Crystal record: LiCaYF6 (P3)

This crystal was derived from NaCaYF6 (P3; itself a constructed crystal) by replacing Na by Li.

Method
Our DFT code relaxed the cell in PBEsol, with our DFT code's soft PAW datasets, plane waves to 420 eV, Gaussian smearing of 0.02 eV. A copy was also relaxed with the hybrid HSE06 (our DFT code), the machine-learned potential PET-MAD-S 1.6 and r2SCAN (our DFT code).

Computing times, on virtual CPUs of a shared AMD EPYC server
Method | k-points | One run
PBEsol (our DFT code) | 5×5×7 | 15 s on 1 CPU
r2SCAN (our DFT code) | 5×5×7 | 14 s on 1 CPU
mBEEF (VASP) | 5×5×7 | not given
HISS (our DFT code) | 3×3×5 | 44 s on 1 CPU
HSE06 (our DFT code) | 3×3×5 | 39 s on 1 CPU
PET-MAD-S 1.6 | n/a | under 1 s on 1 CPU
One run is the wall time to compute the 9-atom cell from scratch, at fixed geometry with those k-points, plus any analysis of its bands, orbitals and charges, which differs between methods. Semilocal runs correct the energies, forces and stresses of HISS (our DFT code) and HSE06 (our DFT code) for a coarse k-mesh, and a single run's time leaves them out.

The HSE06 k-mesh is coarse, which can put its gap about 0.05 eV off.

Structure
The crystal is trigonal (P3). Its primitive cell in extended XYZ format, in Å:
9
Lattice="5.7259 0 0 -2.8629 4.9587 0 0 0 3.5827" pbc="T T T"
F -0.958 4.591 0.912
F 1.592 3.493 0.912
F -0.634 1.834 0.912
F 3.442 3.043 2.756
F 3.778 0.456 2.756
F 1.369 1.459 2.756
Li 0 0 0.055
Ca 0 3.306 2.698
Y 2.863 1.653 0.965

Li has 6 F at 2.12 to 2.19 Å.

Stability
At 0 K, PBEsol finds no imaginary vibration at the zone centre.

Properties
Band gap (eV): PBEsol gives 8.11, HSE06 gives 10.32, r2SCAN gives 9.02
Formation energy (eV/atom): PBEsol gives −3.811, HSE06 gives −3.944, PET-MAD-S 1.6 gives −4.126, r2SCAN gives −4.100
Volume per atom (Å³): PBEsol gives 11.30, HSE06 gives 11.55, PET-MAD-S 1.6 gives 11.37, r2SCAN gives 11.39
Mean static permittivity: PBEsol gives 12.5, r2SCAN gives 11.5
Bulk modulus (GPa): PBEsol gives 84, HSE06 gives 81, PET-MAD-S 1.6 gives 85, r2SCAN gives 86
Harmonic-mean electron mass (m_e): PBEsol gives 0.715, HSE06 gives 0.651, r2SCAN gives 1.005

In PBEsol the gap is direct; the valence edge is mainly F p.